Relaxed surfaces of Ca4CN4 (Pnma)

Miller indices refer to the conventional cell with roughly a = 11.4 Å, b = 3.6 Å, c = 13.9 Å. A slab's termination, or an adsorbate's site, needn't be the most stable one. Unless it was free, the lattice is the bulk crystal's, which may come from another functional.

A (210) slab (16 C, 64 Ca and 64 N atoms), relaxed in r2SCAN+rVV10:
144
Lattice="13.4252 0 0 0 13.7206 0 0 0 27.2642" pbc="T T F"
Ca 4.398 2.19 7.476
Ca 11.111 4.671 7.476
Ca 0.821 3.044 7.557
Ca 7.534 3.816 7.557
N 12.107 2.779 8.206
N 5.394 4.082 8.206
N 2.391 1.593 8.309
N 9.104 5.267 8.309
N 5.923 0.617 8.568
N 12.635 6.244 8.568
C 6.879 1.32 8.903
C 0.166 5.541 8.903
Ca 10.336 1.57 9.121
Ca 3.624 5.29 9.121
Ca 0.39 0.352 9.188
Ca 7.103 6.509 9.188
Ca 10.252 7.507 9.225
Ca 3.54 13.073 9.225
N 7.838 2.015 9.267
N 1.125 4.846 9.267
N 2.556 8.264 9.291
N 9.269 12.317 9.291
C 3.696 7.879 9.484
Ca 0.171 8.304 9.504
Ca 6.883 12.277 9.504
C 10.408 12.702 9.484
N 4.822 7.394 9.69
N 11.535 13.187 9.69
N 8.233 8.399 9.997
N 1.52 12.182 9.997
N 11.67 9.234 10.162
N 4.958 11.347 10.162
Ca 2.53 2.397 10.494
Ca 12.551 3.301 10.503
Ca 5.838 3.559 10.503
Ca 9.242 4.464 10.494
Ca 6.117 9.262 10.61
Ca 12.829 11.319 10.61
Ca 9.53 10.174 10.691
Ca 2.818 10.407 10.691
N 10.426 2.507 11.242
N 3.714 4.354 11.242
N 0.501 1.617 11.303
N 7.214 5.243 11.303
N 3.941 0.614 11.519
N 10.653 6.246 11.519
N 0.779 8.537 11.922
N 7.492 12.044 11.922
C 4.926 1.208 11.957
C 11.639 5.653 11.957
Ca 11.833 0.521 12.132
Ca 8.439 1.592 12.074
Ca 1.726 5.268 12.074
Ca 5.12 6.339 12.132
Ca 8.349 7.439 12.145
Ca 1.636 13.142 12.145
C 1.804 7.992 12.342
Ca 11.704 8.416 12.308
Ca 4.992 12.165 12.308
C 8.516 12.589 12.342
N 5.917 1.792 12.411
N 12.63 5.068 12.411
N 2.812 7.416 12.748
N 9.524 13.165 12.748
N 6.211 8.486 12.862
N 12.923 12.095 12.862
N 9.715 9.413 13.069
N 3.002 11.168 13.069
Ca 0.651 2.353 13.527
Ca 10.706 3.303 13.519
Ca 3.993 3.557 13.519
Ca 7.363 4.507 13.527
Ca 4.188 9.213 13.737
Ca 7.559 10.164 13.746
Ca 0.846 10.417 13.746
Ca 10.901 11.368 13.737
N 8.55 2.553 14.195
N 1.837 4.307 14.195
N 12.054 1.625 14.402
N 5.341 5.235 14.402
N 2.027 0.556 14.516
N 8.74 6.304 14.516
C 3.035 1.132 14.922
C 9.748 5.728 14.922
N 12.347 8.653 14.854
N 5.635 11.928 14.854
Ca 6.56 1.556 14.956
Ca 13.273 5.304 14.956
Ca 9.916 0.579 15.119
Ca 3.203 6.281 15.119
Ca 6.431 7.381 15.133
Ca 13.144 13.199 15.133
Ca 9.825 8.452 15.19
Ca 3.113 12.129 15.19
N 4.06 1.677 15.342
N 10.773 5.183 15.342
C 13.338 8.068 15.307
C 6.625 12.513 15.307
N 0.898 7.475 15.745
N 7.611 13.106 15.745
N 4.338 8.477 15.961
N 7.838 9.367 16.022
N 1.125 11.214 16.022
N 11.051 12.104 15.961
Ca 8.734 3.314 16.573
Ca 2.021 3.547 16.573
Ca 12.148 2.401 16.654
Ca 5.435 4.459 16.654
Ca 2.309 9.257 16.77
Ca 5.714 10.161 16.761
Ca 12.426 10.42 16.761
Ca 9.022 11.324 16.77
N 6.594 2.374 17.103
N 13.307 4.486 17.103
N 10.032 1.538 17.268
N 3.319 5.322 17.268
N 0.017 0.534 17.574
N 6.729 6.327 17.574
C 1.143 1.019 17.78
Ca 4.668 1.443 17.76
Ca 11.381 5.417 17.76
C 7.856 5.842 17.78
Ca 8.012 0.647 18.04
N 2.283 1.404 17.973
N 8.996 5.456 17.973
Ca 1.299 6.213 18.04
N 10.427 8.875 17.997
N 3.714 11.706 17.997
Ca 4.449 7.212 18.076
Ca 7.928 8.431 18.144
Ca 1.215 12.15 18.144
Ca 11.161 13.369 18.076
C 11.385 8.18 18.362
C 4.673 12.401 18.362
N 12.342 7.477 18.696
N 5.629 13.104 18.696
N 2.448 8.454 18.955
N 9.161 12.127 18.955
N 6.157 9.639 19.058
N 12.87 10.942 19.058
Ca 4.018 9.905 19.707
Ca 10.73 10.676 19.707
Ca 0.441 9.05 19.788
Ca 7.153 11.531 19.788

A (312) slab (20 C, 80 Ca and 80 N atoms), relaxed in r2SCAN+rVV10:
180
Lattice="15.5923 0 0 4.8395 14.6677 0 0 0 28.9795" pbc="T T F"
N 12.214 0.054 8.244
N 17.56 7.989 8.39
C 13.284 0.167 8.812
Ca 14.185 5.943 8.905
C 2.782 7.217 8.866
Ca 16.247 12.653 8.908
Ca 15.52 9.262 9.05
Ca 1.828 4.507 9.221
Ca 13.263 2.676 9.28
N 15.185 3.926 9.316
N 14.344 0.429 9.416
Ca 5.216 3.4 9.425
N 3.63 6.485 9.423
Ca 6.054 6.675 9.512
Ca 0.967 1.398 9.621
N 3.133 2.702 9.747
N 13.544 10.152 9.721
Ca 4.032 0.174 9.798
N 17.961 11.59 9.847
Ca 4.502 12.844 9.847
N 12.332 6.427 9.947
Ca 3.199 9.565 9.914
Ca 11.251 10.503 9.86
N 6.768 13.903 9.898
N 5.576 10.294 9.97
Ca 7.785 11.889 10.004
N 10.112 12.642 10.11
N 6.422 1.335 10.194
Ca 10.225 7.192 10.233
Ca 12.099 13.675 10.199
C 6.239 9.368 10.449
N 16.734 10.775 10.386
N 14.551 13.69 10.432
Ca 8.302 4.356 10.533
N 15.549 7.347 10.679
C 7.239 1.744 11.016
N 6.088 4.974 11.019
N 6.89 8.446 10.955
C 16.239 6.471 11.208
Ca 13.15 8.237 11.195
C 15.516 13.916 11.162
Ca 14.406 11.332 11.346
Ca 11.862 4.964 11.523
N 12.729 2.784 11.565
Ca 15.059 3.724 11.634
N 10.826 9.048 11.749
Ca 10.63 1.761 11.794
N 8.06 2.19 11.833
N 16.937 5.622 11.771
Ca 3.919 5.667 11.867
N 16.493 14.185 11.858
Ca 14.063 0.598 11.971
Ca 2.836 2.483 12.009
N 9.564 5.58 11.981
N 0.653 1.796 12.081
Ca 17.794 12.115 12.125
N 4.329 13.016 12.188
Ca 6.486 14.004 12.192
Ca 16.377 8.962 12.425
N 3.354 9.089 12.382
Ca 8.608 9.509 12.442
Ca 9.748 12.681 12.41
N 4.076 0.367 12.468
Ca 5.373 10.962 12.525
N 7.648 11.66 12.47
N 12.287 12.652 12.478
Ca 7.356 6.485 12.816
C 4.116 8.271 12.921
Ca 5.984 3.481 13.018
N 14.293 9.697 13.063
C 4.856 0.764 13.334
N 13.078 6.305 13.262
C 13.13 12.995 13.313
N 4.862 7.448 13.449
Ca 11.958 10.246 13.476
N 3.76 4.076 13.592
Ca 10.645 7.287 13.641
C 13.832 5.454 13.725
Ca 9.325 4.129 13.849
Ca 12.631 2.759 14.029
N 10.362 2.007 14.06
N 13.983 13.337 14.129
Ca 8.205 0.993 14.197
N 5.636 1.176 14.199
N 14.597 4.591 14.181
Ca 1.604 4.763 14.238
Ca 15.945 1.605 14.342
N 8.419 8.112 14.379
Ca 16.424 14.344 14.419
N 13.778 0.846 14.512
N 17.407 11.989 14.467
N 7.174 4.723 14.601
Ca 15.24 11.229 14.638
Ca 19.6 13.158 14.561
Ca 13.989 8.071 14.742
N 16.588 8.244 14.799
N 9.956 11.659 14.78
Ca 7.387 11.842 14.782
N 5.23 10.827 14.92
N 6.449 14.166 14.851
Ca 18.553 10.076 14.951
Ca 6.267 8.706 15.13
Ca 4.947 5.548 15.339
C 17.353 7.381 15.255
N 11.832 8.759 15.387
Ca 3.634 2.589 15.504
N 10.73 5.387 15.531
C 10.737 12.071 15.646
N 2.514 6.529 15.718
C 7.301 14.507 15.666
N 1.299 3.138 15.917
Ca 9.608 9.354 15.962
C 11.476 4.564 16.059
Ca 8.236 6.35 16.164
N 3.306 0.183 16.501
N 7.944 1.174 16.509
Ca 10.219 1.872 16.454
Ca 6.984 3.326 16.537
N 11.517 12.468 16.511
Ca 5.844 0.153 16.57
N 12.238 3.746 16.597
Ca 14.808 3.873 16.554
Ca 13.945 13.498 16.788
N 16.102 14.486 16.792
Ca 13.391 0.72 16.855
N 14.939 11.039 16.899
N 6.029 7.255 16.998
Ca 12.756 10.352 16.971
Ca 17.122 12.237 17.008
Ca 11.673 7.168 17.113
N 7.532 10.645 17.146
N 19.531 13.318 17.121
N 4.767 3.786 17.23
N 14.247 7.213 17.209
Ca 4.962 11.074 17.186
Ca 16.126 9.11 17.345
N 18.456 10.051 17.414
Ca 3.731 7.871 17.457
Ca 1.187 1.503 17.634
Ca 2.442 4.598 17.784
C 14.946 6.364 17.772
C 4.916 13.586 17.818
N 8.702 4.389 18.024
N 9.504 7.861 17.961
C 8.353 11.091 17.964
N 15.636 5.487 18.301
Ca 7.291 8.478 18.447
C 9.354 3.467 18.531
N 5.881 13.812 18.548
N 14.451 2.059 18.594
Ca 5.368 5.642 18.746
N 9.17 11.499 18.786
Ca 8.333 13.828 18.78
N 5.48 0.192 18.87
Ca 7.807 0.946 18.976
N 10.016 2.54 19.01
N 3.261 6.408 19.032
N 13.224 1.244 19.133
Ca 4.341 2.332 19.119
Ca 12.393 3.27 19.066
N 13.664 13.599 19.082
Ca 15.93 14.659 19.132
N 12.46 10.132 19.232
Ca 11.56 12.661 19.181
N 2.048 2.683 19.258
Ca 14.625 11.437 19.359
Ca 9.538 6.16 19.468
N 11.962 6.35 19.556
Ca 10.377 9.435 19.554
N 16.841 12.406 19.563
N 15.999 8.908 19.663
Ca 17.921 10.159 19.7
Ca 13.765 8.328 19.758
Ca 15.665 3.573 19.93
Ca 14.937 0.182 20.072
C 12.81 5.618 20.113
Ca 17 6.892 20.074
C 17.901 12.667 20.167
N 13.625 4.845 20.59
N 18.97 12.781 20.735

A (012) slab (16 C, 64 Ca and 64 N atoms), relaxed in r2SCAN+rVV10:
144
Lattice="11.3987 0 0 0 15.4454 0 0 0 29.0702" pbc="T T F"
Ca 1.214 13.932 7.606
N 2.342 10.385 8.128
C 1.3 11.02 8.217
N 0.27 11.698 8.402
Ca 4.164 11.879 8.372
N 11.262 15.273 8.628
Ca 4.383 15.297 8.671
Ca 4.041 8.628 8.898
Ca 4.02 5.142 9.227
N 3.014 13.695 9.308
Ca 9.84 1.612 9.36
Ca 10.207 10.054 9.523
N 3.262 1.754 9.563
Ca 10.084 13.557 9.621
N 5.299 10.437 9.712
N 5.246 6.867 9.84
C 4.251 2.438 9.854
Ca 1.35 3.231 10.013
N 6.139 14.318 9.985
N 5.209 3.149 10.154
C 7.274 14.79 10.159
Ca 1.304 0.026 10.399
N 8.432 3.247 10.435
Ca 1.077 6.586 10.39
N 8.373 15.288 10.359
N 9.132 11.605 10.513
Ca 6.937 11.878 10.487
Ca 6.949 5.032 10.689
Ca 6.776 8.546 10.665
Ca 1.524 12.197 10.668
N 2.503 8.539 10.996
N 2.465 4.997 11.081
C 1.476 9.196 11.164
N 0.085 1.964 11.336
N 0.419 9.81 11.339
Ca 7.105 1.786 11.389
N 8.662 10.402 11.365
Ca 4.228 13.623 11.51
N 0.061 13.756 11.542
N 8.494 6.885 11.597
C 9.6 6.365 11.74
Ca 4.228 10.211 11.728
N 10.751 5.97 11.956
Ca 4.266 6.814 11.987
Ca 9.818 3.413 12.15
Ca 10.052 0.127 12.436
Ca 4.076 3.579 12.385
N 3.112 0.118 12.534
Ca 10.099 12.151 12.534
N 2.983 12.012 12.556
Ca 9.969 8.711 12.744
N 6.196 12.572 12.848
C 4.147 0.698 12.858
N 5.654 8.751 12.858
N 5.681 5.095 12.963
N 5.185 1.294 13.181
C 7.262 13.135 13.156
Ca 1.323 1.701 13.313
Ca 1.336 5.014 13.262
N 8.391 1.801 13.438
N 8.313 13.683 13.474
Ca 1.353 13.775 13.543
Ca 7.25 10.238 13.559
Ca 7.037 6.937 13.843
Ca 1.549 10.498 13.794
N 2.64 6.978 14.14
Ca 6.976 3.576 14.182
C 1.577 7.594 14.247
N 2.664 3.425 14.374
N 0.501 8.187 14.365
N 0.048 0.227 14.518
Ca 7.138 0.18 14.495
Ca 4.261 12.008 14.575
N 11.351 11.961 14.552
N 10.898 4.001 14.706
N 8.735 8.764 14.696
C 9.822 4.594 14.824
N 8.758 5.21 14.93
Ca 4.422 8.613 14.889
Ca 4.362 5.251 15.227
Ca 9.85 1.69 15.276
Ca 4.149 1.951 15.511
Ca 10.046 13.859 15.528
N 3.008 10.388 15.632
N 3.086 13.951 15.597
Ca 10.063 7.174 15.808
Ca 10.076 10.488 15.758
N 6.214 10.895 15.889
C 4.137 14.499 15.914
N 5.718 7.093 16.107
N 5.745 3.437 16.212
C 7.251 11.49 16.212
N 5.202 15.062 16.222
Ca 1.43 3.478 16.326
Ca 1.3 0.037 16.536
N 8.416 0.176 16.514
N 8.287 12.071 16.536
Ca 1.347 12.062 16.634
Ca 7.322 8.61 16.685
Ca 1.581 8.776 16.92
Ca 7.132 5.374 17.083
N 0.648 6.219 17.114
Ca 7.171 1.978 17.343
C 1.798 5.823 17.33
N 2.905 5.303 17.474
N 11.338 13.878 17.528
Ca 7.171 14.011 17.56
N 2.737 1.787 17.705
N 10.98 2.378 17.732
N 11.313 10.224 17.734
Ca 4.294 10.402 17.681
C 9.923 2.992 17.906
N 8.933 7.191 17.989
N 8.896 3.649 18.074
Ca 4.623 3.642 18.405
Ca 4.45 7.157 18.381
Ca 9.874 15.437 18.403
Ca 4.461 0.31 18.583
N 2.267 0.583 18.557
N 2.967 8.942 18.635
Ca 10.322 5.602 18.68
Ca 10.094 12.162 18.671
N 3.026 12.346 18.711
N 6.19 9.039 18.917
C 4.125 12.844 18.911
Ca 10.049 8.957 19.057
N 5.26 13.316 19.085
N 6.153 5.322 19.23
C 7.147 9.75 19.216
N 6.099 1.752 19.358
Ca 1.315 14.077 19.45
Ca 1.192 2.134 19.547
N 8.136 10.434 19.507
Ca 1.559 10.577 19.71
Ca 7.379 7.047 19.843
N 8.385 13.939 19.762
Ca 7.357 3.561 20.172
Ca 7.015 12.336 20.399
N 0.137 12.36 20.443
Ca 7.235 0.31 20.699
N 11.129 0.49 20.668
C 10.099 1.169 20.853
N 9.057 1.804 20.942
Ca 10.185 13.702 21.464

A (312) slab (20 C, 80 Ca and 80 N atoms), relaxed in r2SCAN+rVV10:
180
Lattice="15.5923 0 0 4.8395 14.6677 0 0 0 28.9795" pbc="T T F"
Ca 10.354 5.573 7.742
N 17.743 7.903 8.626
Ca 14.245 5.886 8.767
C 3.039 7.088 8.847
N 8.541 6.079 8.867
N 11.787 1.019 9.144
N 12.101 5.324 9.075
N 3.92 6.255 9.145
Ca 15.596 9.303 9.149
C 12.925 0.592 9.234
Ca 13.051 3.082 9.225
Ca 1.873 4.579 9.206
N 15.284 3.95 9.279
N 14.143 0.335 9.386
Ca 5.155 3.626 9.417
Ca 6.43 6.729 9.386
Ca 0.832 1.546 9.595
N 3.139 2.742 9.728
Ca 4.004 0.34 9.807
N 13.498 9.961 9.816
Ca 4.683 13.049 9.774
N 6.754 14.005 9.888
N 5.564 10.228 10.037
Ca 11.279 10.576 10.019
N 6.428 1.512 10.084
Ca 7.844 11.992 10.121
Ca 3.148 9.489 10.183
N 10.113 12.725 10.223
C 6.419 9.419 10.413
Ca 12.091 13.812 10.36
Ca 8.357 4.473 10.484
Ca 9.607 7.419 10.457
N 15.291 7.172 10.65
N 14.415 13.706 10.746
N 7.282 8.619 10.803
N 16.778 10.347 10.796
C 7.277 1.874 10.901
N 6.133 5.044 11.034
C 16.16 6.43 11.116
Ca 11.757 5.072 11.344
Ca 14.538 11.266 11.286
C 15.484 13.863 11.304
Ca 13.147 8.323 11.366
Ca 10.756 1.699 11.552
N 12.71 2.985 11.635
Ca 15.004 3.763 11.606
N 17.041 5.737 11.634
N 8.123 2.236 11.733
Ca 4.017 5.746 11.81
N 10.811 9.069 11.831
Ca 13.992 0.61 11.942
N 16.535 14.125 11.907
N 16.191 1.821 12.05
Ca 2.778 2.575 11.975
N 4.279 12.951 12.047
N 9.578 5.698 12.063
Ca 17.716 12.079 12.164
Ca 6.443 14.089 12.214
N 4.06 0.509 12.481
Ca 16.365 8.803 12.466
N 3.419 8.921 12.5
N 7.621 11.807 12.539
Ca 9.726 12.819 12.524
Ca 5.395 10.992 12.563
Ca 8.657 9.689 12.661
N 12.2 12.688 12.653
Ca 6.003 3.511 12.913
Ca 7.359 6.49 12.888
C 4.258 8.176 13.017
N 13.007 6.335 13.098
N 14.238 9.615 13.13
C 4.881 0.879 13.321
C 13.135 12.937 13.418
N 3.768 4.137 13.517
N 5.07 7.399 13.508
C 13.805 5.527 13.577
Ca 11.972 10.251 13.587
Ca 9.319 4.052 13.73
Ca 10.606 7.281 13.687
N 10.362 1.93 14.02
Ca 12.57 2.798 13.991
Ca 8.283 0.9 14.073
N 14.624 4.752 14.083
N 5.704 1.252 14.165
Ca 1.639 4.86 14.192
N 14.06 13.224 14.175
Ca 15.891 1.697 14.325
N 8.394 8.164 14.433
Ca 16.438 14.351 14.41
N 13.751 0.856 14.478
N 7.198 4.671 14.547
N 17.434 11.978 14.502
Ca 19.586 13.151 14.57
Ca 15.294 11.137 14.654
Ca 13.953 7.975 14.788
N 9.888 11.582 14.814
N 6.372 14.278 14.805
N 16.561 8.083 14.897
Ca 7.309 11.935 14.907
Ca 18.614 10.037 14.989
N 5.231 10.905 14.96
Ca 6.274 8.782 15.25
Ca 4.987 5.554 15.292
Ca 3.62 2.584 15.393
C 17.38 7.307 15.402
N 10.522 5.435 15.472
N 11.825 8.697 15.463
C 7.297 14.565 15.562
C 10.711 11.955 15.659
N 1.354 3.219 15.85
N 2.585 6.5 15.882
C 11.335 4.659 15.963
Ca 8.234 6.344 16.092
Ca 9.59 9.324 16.066
N 3.392 0.147 16.327
Ca 6.935 3.146 16.319
N 7.971 1.028 16.44
Ca 10.197 1.843 16.417
Ca 5.867 0.016 16.455
N 12.174 3.914 16.48
Ca 14.82 4.032 16.514
N 11.532 12.326 16.499
Ca 13.468 0.755 16.815
Ca 13.989 13.413 16.765
N 6.015 7.137 16.917
N 14.993 11.014 16.93
N 16.153 14.551 16.933
Ca 12.814 10.259 17.004
Ca 17.193 12.225 17.037
N 4.781 3.765 17.149
N 19.49 13.378 17.072
Ca 11.576 7.089 17.169
N 7.469 10.599 17.247
N 14.143 7.098 17.345
N 18.475 9.85 17.345
Ca 16.18 9.071 17.374
Ca 4.836 11.136 17.427
Ca 2.445 4.512 17.614
Ca 3.835 7.763 17.636
Ca 1.054 1.569 17.694
C 4.948 13.639 17.675
C 15.024 6.404 17.863
N 9.46 7.79 17.945
C 8.315 10.961 18.078
N 14.407 2.488 18.184
N 8.31 4.216 18.176
N 6.017 13.797 18.234
N 15.894 5.662 18.33
Ca 5.986 5.416 18.522
Ca 7.236 8.362 18.495
C 9.173 3.415 18.567
Ca 8.341 13.69 18.62
N 5.479 0.109 18.756
Ca 12.444 3.345 18.797
Ca 7.749 0.843 18.858
N 10.028 2.607 18.943
N 9.164 11.322 18.895
Ca 4.313 2.259 18.961
N 13.678 13.497 19.092
N 2.094 2.874 19.164
Ca 11.589 12.495 19.172
Ca 15.749 14.453 19.205
N 12.454 10.092 19.251
Ca 14.76 11.289 19.385
Ca 9.162 6.106 19.594
Ca 10.437 9.208 19.562
N 17.042 12.499 19.594
N 15.901 8.884 19.701
C 18.26 12.243 19.745
Ca 15.589 3.532 19.83
N 11.672 6.579 19.834
Ca 13.72 8.256 19.773
Ca 18.134 9.753 19.754
N 19.397 11.816 19.836
N 3.492 7.511 19.904
C 12.553 5.747 20.133
N 7.052 6.756 20.113
Ca 16.94 6.949 20.212
N 13.442 4.931 20.354
Ca 5.239 7.262 21.237

A (014) slab (20 C, 80 Ca and 80 N atoms), relaxed in r2SCAN+rVV10:
180
Lattice="11.3987 0 0 0 19.7352 0 0 0 28.9433" pbc="T T F"
N 3.172 12.545 7.774
Ca 1.511 10.568 8.071
C 4.229 12.981 8.201
Ca 4.578 7.729 8.536
Ca 4.09 15.723 8.573
Ca 10.537 7.009 8.739
N 0.321 8.831 8.678
N 5.262 13.476 8.701
Ca 1.327 13.802 8.663
N 2.569 1.378 9.041
Ca 6.797 11.647 9.271
C 1.489 1.813 9.429
N 3.31 6.323 9.385
Ca 4.129 19.149 9.438
Ca 1.797 4.656 9.647
N 0.31 12.067 9.579
Ca 7.482 4.602 9.719
N 3.342 9.745 9.712
N 5.279 17.103 9.776
N 0.448 2.308 9.886
Ca 10.28 10.071 9.91
Ca 4.335 2.613 10.019
N 6.431 7.036 9.996
C 7.558 7.543 9.995
N 8.657 8.092 10.072
Ca 1.117 16.839 10.127
N 2.465 15.086 10.238
N 8.598 2.904 10.344
Ca 1.666 7.854 10.296
C 4.27 10.273 10.323
Ca 6.778 14.98 10.295
Ca 9.801 1.003 10.385
N 0.113 6.016 10.623
N 7.869 12.907 10.607
N 5.354 0.783 10.811
Ca 10.067 13.167 10.796
N 5.195 10.816 10.943
Ca 4.033 13.281 11.006
N 8.343 11.503 11.095
Ca 6.806 18.455 11.107
Ca 10.354 4.065 11.244
Ca 4.43 5.814 11.24
Ca 1.527 11.073 11.247
N 10.747 15.616 11.204
C 9.572 16.01 11.265
N 2.478 18.496 11.311
N 8.445 16.471 11.394
N 3.116 3.886 11.542
Ca 7.147 1.912 11.815
Ca 7.139 9.374 11.827
Ca 4.184 16.506 11.794
C 1.442 19.015 11.751
N 0.044 9.52 12.024
N 6.298 4.389 12.116
Ca 1.612 2.137 12.153
Ca 10.154 7.416 12.208
N 5.508 14.561 12.193
N 0.397 19.502 12.178
N 8.609 0.113 12.332
Ca 1.362 14.354 12.3
C 7.394 4.904 12.392
N 8.459 5.468 12.622
N 3.101 7.47 12.578
Ca 4.263 0.036 12.655
Ca 6.907 12.753 12.697
N 2.647 12.486 12.78
Ca 1.409 5.356 12.863
C 4.172 7.938 12.957
Ca 9.88 17.988 12.959
Ca 9.841 10.628 13.15
N 0.004 3.394 13.248
N 5.258 8.39 13.345
N 10.841 13.034 13.317
N 5.544 17.962 13.261
Ca 4.29 3.246 13.463
Ca 4.147 10.768 13.487
Ca 6.955 15.988 13.626
N 8.396 8.837 13.665
C 9.744 13.489 13.675
Ca 10.083 1.535 13.767
Ca 1.292 8.671 13.77
N 2.571 15.937 13.835
N 8.666 13.948 14.037
N 2.957 1.403 14.063
C 1.515 16.466 14.196
N 0.031 6.822 14.316
Ca 7.131 6.906 14.256
Ca 4.315 13.971 14.258
Ca 7.213 19.17 14.265
N 6.158 1.796 14.385
N 5.73 11.967 14.627
N 0.459 16.993 14.558
C 7.215 2.323 14.748
Ca 10.015 4.818 14.685
Ca 1.432 11.883 14.688
Ca 1.513 19.355 14.678
N 2.967 4.842 14.906
N 8.657 17.386 14.88
N 8.27 2.852 15.108
Ca 6.991 10.118 15.173
Ca 4.384 17.254 15.176
Ca 1.255 2.801 15.317
C 4.045 5.301 15.268
N 2.697 9.953 15.278
Ca 9.846 8.022 15.456
Ca 9.989 15.544 15.481
N 5.142 5.755 15.626
N 10.957 10.399 15.598
N 11.243 0.828 15.682
N 5.703 15.395 15.695
Ca 4.141 8.161 15.793
Ca 4.181 0.801 15.984
C 9.871 10.852 15.986
Ca 7.108 13.434 16.08
Ca 1.207 6.036 16.246
N 8.346 6.304 16.164
N 2.76 13.321 16.322
Ca 9.962 18.754 16.288
N 8.8 11.319 16.365
Ca 7.061 4.435 16.644
C 1.694 13.886 16.551
N 2.91 18.676 16.611
Ca 4.454 11.373 16.736
N 11.207 4.228 16.75
N 0.599 14.4 16.828
Ca 7.311 16.652 16.79
N 6.096 19.022 16.765
N 5.744 9.269 16.92
Ca 9.884 2.283 17.149
Ca 1.439 9.415 17.117
Ca 1.448 16.877 17.128
C 7.141 19.51 17.192
N 8.816 14.903 17.401
N 2.745 2.318 17.549
N 8.177 0.293 17.632
C 3.872 2.779 17.678
N 5.047 3.173 17.739
Ca 7.226 7.717 17.697
Ca 10.129 12.975 17.703
Ca 4.655 14.725 17.699
Ca 1.107 0.334 17.836
N 2.644 7.287 17.848
Ca 9.732 5.508 17.937
N 10.895 7.973 18
Ca 4.368 5.622 18.147
N 11.053 18.006 18.132
N 2.169 5.882 18.337
N 5.812 12.773 18.32
Ca 1.079 3.809 18.648
C 9.969 8.517 18.621
Ca 7.365 10.936 18.648
N 2.898 15.885 18.6
Ca 4.102 17.786 18.558
N 8.164 3.703 18.706
Ca 6.816 1.951 18.816
N 2.958 10.697 18.871
C 1.859 11.247 18.948
N 0.732 11.753 18.948
Ca 10.035 16.177 18.924
Ca 4.581 8.718 19.033
N 6.147 16.482 19.058
N 10.979 1.687 19.168
N 9.042 9.044 19.231
Ca 1.783 14.187 19.224
Ca 7.496 14.133 19.296
N 6.009 6.723 19.364
C 7.188 16.976 19.515
Ca 9.828 19.375 19.506
N 9.009 12.466 19.558
Ca 1.097 7.143 19.672
N 8.269 17.412 19.902
N 10.961 5.313 20.242
Ca 4.837 11.78 20.205
Ca 7.026 4.988 20.28
N 6.021 9.958 20.265
Ca 9.789 3.066 20.371
Ca 10.278 11.06 20.407
C 9.928 5.809 20.743
Ca 7.21 8.222 20.873
N 8.871 6.244 21.169
